Relaxed surfaces of MnCo2Ir6 (Cmcm)

Miller indices refer to the conventional cell with roughly a = 8.0 Å, b = 4.6 Å, c = 13.0 Å. A slab's termination, or an adsorbate's site, needn't be the most stable one. Unless it was free, the lattice is the bulk crystal's, which may come from another functional.

A (001) slab (4 Co, 12 Ir and 2 Mn atoms, net moment 0.6 μB), relaxed in RPBE with the first 9 atoms held:
18
Lattice="4.6342 0 0 -2.3171 4.0373 0 0 0 25.2953" pbc="T T F"
Mn 2.249 0 5.713
Ir -0.067 1.319 5.962
Ir 2.25 2.718 5.962
Co 3.86 0 8.138
Ir 1.541 1.312 8.1
Ir -0.776 2.725 8.1
Co 0.759 0 10.28
Ir 3.092 1.326 10.3
Ir 0.775 2.711 10.3
Mn 2.343 0 12.484
Ir 0.062 1.318 12.505
Ir 2.379 2.72 12.505
Co 0.772 0 14.709
Ir 3.122 1.322 14.688
Ir 0.805 2.715 14.688
Co 3.903 0 16.817
Ir 1.559 1.32 16.842
Ir -0.758 2.717 16.842

A (001) slab with N added as an adsorbate (12 Co, 36 Ir, 6 Mn and 1 N atoms, net moment 1.2 μB), relaxed in RPBE with the first 27 atoms held:
55
Lattice="-6.9514 4.0373 0 -6.9514 -4.0373 0 0 0 25.2953" pbc="T T F"
Mn -11.653 0 5.713
Mn -7.019 0 5.713
Mn -2.385 0 5.713
Ir -7.018 -2.718 5.962
Ir -9.335 -1.319 5.962
Ir -4.701 -1.319 5.962
Ir -9.335 1.319 5.962
Ir -4.701 1.319 5.962
Ir -7.018 2.718 5.962
Ir -5.41 -2.725 8.1
Ir -7.727 -1.312 8.1
Ir -3.093 -1.312 8.1
Co -10.043 0 8.138
Co -5.409 0 8.138
Co -0.774 0 8.138
Ir -7.727 1.312 8.1
Ir -3.093 1.312 8.1
Ir -5.41 2.725 8.1
Ir -8.493 -2.711 10.3
Ir -10.81 -1.326 10.3
Ir -6.176 -1.326 10.3
Co -13.144 0 10.28
Co -8.509 0 10.28
Co -3.875 0 10.28
Ir -10.81 1.326 10.3
Ir -6.176 1.326 10.3
Ir -8.493 2.711 10.3
Ir -6.892 -2.719 12.508
Ir -9.213 -1.318 12.504
Ir -4.575 -1.325 12.506
Mn -11.566 0 12.487
Mn -6.92 0 12.485
Mn -2.285 0 12.481
Ir -9.213 1.318 12.503
Ir -4.575 1.326 12.506
Ir -6.893 2.719 12.508
Co -8.467 0 14.648
Ir -8.472 -2.696 14.701
Ir -10.771 -1.311 14.701
Ir -6.159 -1.321 14.698
Co -13.138 0 14.707
Co -3.866 0 14.705
Ir -10.771 1.311 14.701
Ir -6.159 1.321 14.698
Ir -8.473 2.696 14.701
Ir -3.128 -1.285 16.827
Co -5.336 0 16.79
Co -0.752 0 16.82
Ir -3.127 1.285 16.827
Ir -5.383 -2.73 16.853
Ir -7.68 -1.408 16.913
Co -10.025 0 16.891
Ir -7.68 1.408 16.913
Ir -5.382 2.73 16.854
N -8.515 0 17.929

A (001) slab with N added as an adsorbate (12 Co, 36 Ir, 6 Mn and 1 N atoms, net moment 0.9 μB), relaxed in RPBE with the first 27 atoms held:
55
Lattice="-6.9514 4.0373 0 -6.9514 -4.0373 0 0 0 25.2953" pbc="T T F"
Mn -11.653 0 5.713
Mn -7.019 0 5.713
Mn -2.385 0 5.713
Ir -7.018 -2.718 5.962
Ir -9.335 -1.319 5.962
Ir -4.701 -1.319 5.962
Ir -9.335 1.319 5.962
Ir -4.701 1.319 5.962
Ir -7.018 2.718 5.962
Ir -5.41 -2.725 8.1
Ir -7.727 -1.312 8.1
Ir -3.093 -1.312 8.1
Co -10.043 0 8.138
Co -5.409 0 8.138
Co -0.774 0 8.138
Ir -7.727 1.312 8.1
Ir -3.093 1.312 8.1
Ir -5.41 2.725 8.1
Ir -8.493 -2.711 10.3
Ir -10.81 -1.326 10.3
Ir -6.176 -1.326 10.3
Co -13.144 0 10.28
Co -8.509 0 10.28
Co -3.875 0 10.28
Ir -10.81 1.326 10.3
Ir -6.176 1.326 10.3
Ir -8.493 2.711 10.3
Ir -6.886 -2.721 12.5
Ir -9.212 -1.311 12.503
Ir -4.577 -1.318 12.505
Mn -11.563 -0.003 12.491
Mn -6.924 0.004 12.488
Mn -2.292 -0.006 12.482
Ir -9.205 1.32 12.506
Ir -4.575 1.315 12.507
Ir -6.889 2.716 12.508
Ir -8.476 -2.723 14.63
Ir -10.764 -1.348 14.702
Ir -6.163 -1.34 14.698
Co -13.148 0.002 14.727
Co -8.487 -0.025 14.725
Co -3.845 0.003 14.728
Ir -10.784 1.318 14.668
Ir -6.142 1.316 14.691
Ir -8.455 2.717 14.708
Ir -5.33 -2.745 16.833
Ir -3.09 -1.39 16.834
Co -10.016 0.046 16.799
Co -5.346 -0.021 16.82
Ir -7.655 -1.262 16.907
Co -0.741 -0.007 16.894
Ir -7.7 1.338 16.864
Ir -3.135 1.322 16.898
Ir -5.41 2.725 16.857
N -8.444 -2.71 17.923

A (001) slab with O added as an adsorbate (12 Co, 36 Ir, 6 Mn and 1 O atoms, net moment 1.4 μB), relaxed in RPBE with the first 27 atoms held:
55
Lattice="-6.9514 4.0373 0 -6.9514 -4.0373 0 0 0 25.2953" pbc="T T F"
Mn -11.653 0 5.713
Mn -7.019 0 5.713
Mn -2.385 0 5.713
Ir -7.018 -2.718 5.962
Ir -9.335 -1.319 5.962
Ir -4.701 -1.319 5.962
Ir -9.335 1.319 5.962
Ir -4.701 1.319 5.962
Ir -7.018 2.718 5.962
Ir -5.41 -2.725 8.1
Ir -7.727 -1.312 8.1
Ir -3.093 -1.312 8.1
Co -10.043 0 8.138
Co -5.409 0 8.138
Co -0.774 0 8.138
Ir -7.727 1.312 8.1
Ir -3.093 1.312 8.1
Ir -5.41 2.725 8.1
Ir -8.493 -2.711 10.3
Ir -10.81 -1.326 10.3
Ir -6.176 -1.326 10.3
Co -13.144 0 10.28
Co -8.509 0 10.28
Co -3.875 0 10.28
Ir -10.81 1.326 10.3
Ir -6.176 1.326 10.3
Ir -8.493 2.711 10.3
Ir -6.898 -2.719 12.506
Ir -9.215 -1.317 12.505
Ir -4.576 -1.325 12.507
Mn -11.566 0 12.484
Mn -6.926 0 12.482
Mn -2.286 0 12.481
Ir -9.215 1.317 12.505
Ir -4.576 1.325 12.507
Ir -6.898 2.719 12.506
Ir -8.473 -2.694 14.705
Ir -10.784 -1.31 14.7
Ir -6.167 -1.319 14.691
Co -13.141 0 14.693
Co -8.484 0 14.669
Co -3.87 0 14.695
Ir -10.784 1.31 14.7
Ir -6.167 1.319 14.691
Ir -8.473 2.694 14.705
Ir -5.41 -2.725 16.838
Ir -3.125 -1.291 16.823
Co -5.347 0 16.789
Co -0.756 0 16.811
Ir -3.125 1.291 16.823
Ir -5.41 2.725 16.838
Ir -7.686 -1.395 16.913
Co -10.047 0 16.893
Ir -7.686 1.395 16.913
O -8.535 0 18.092
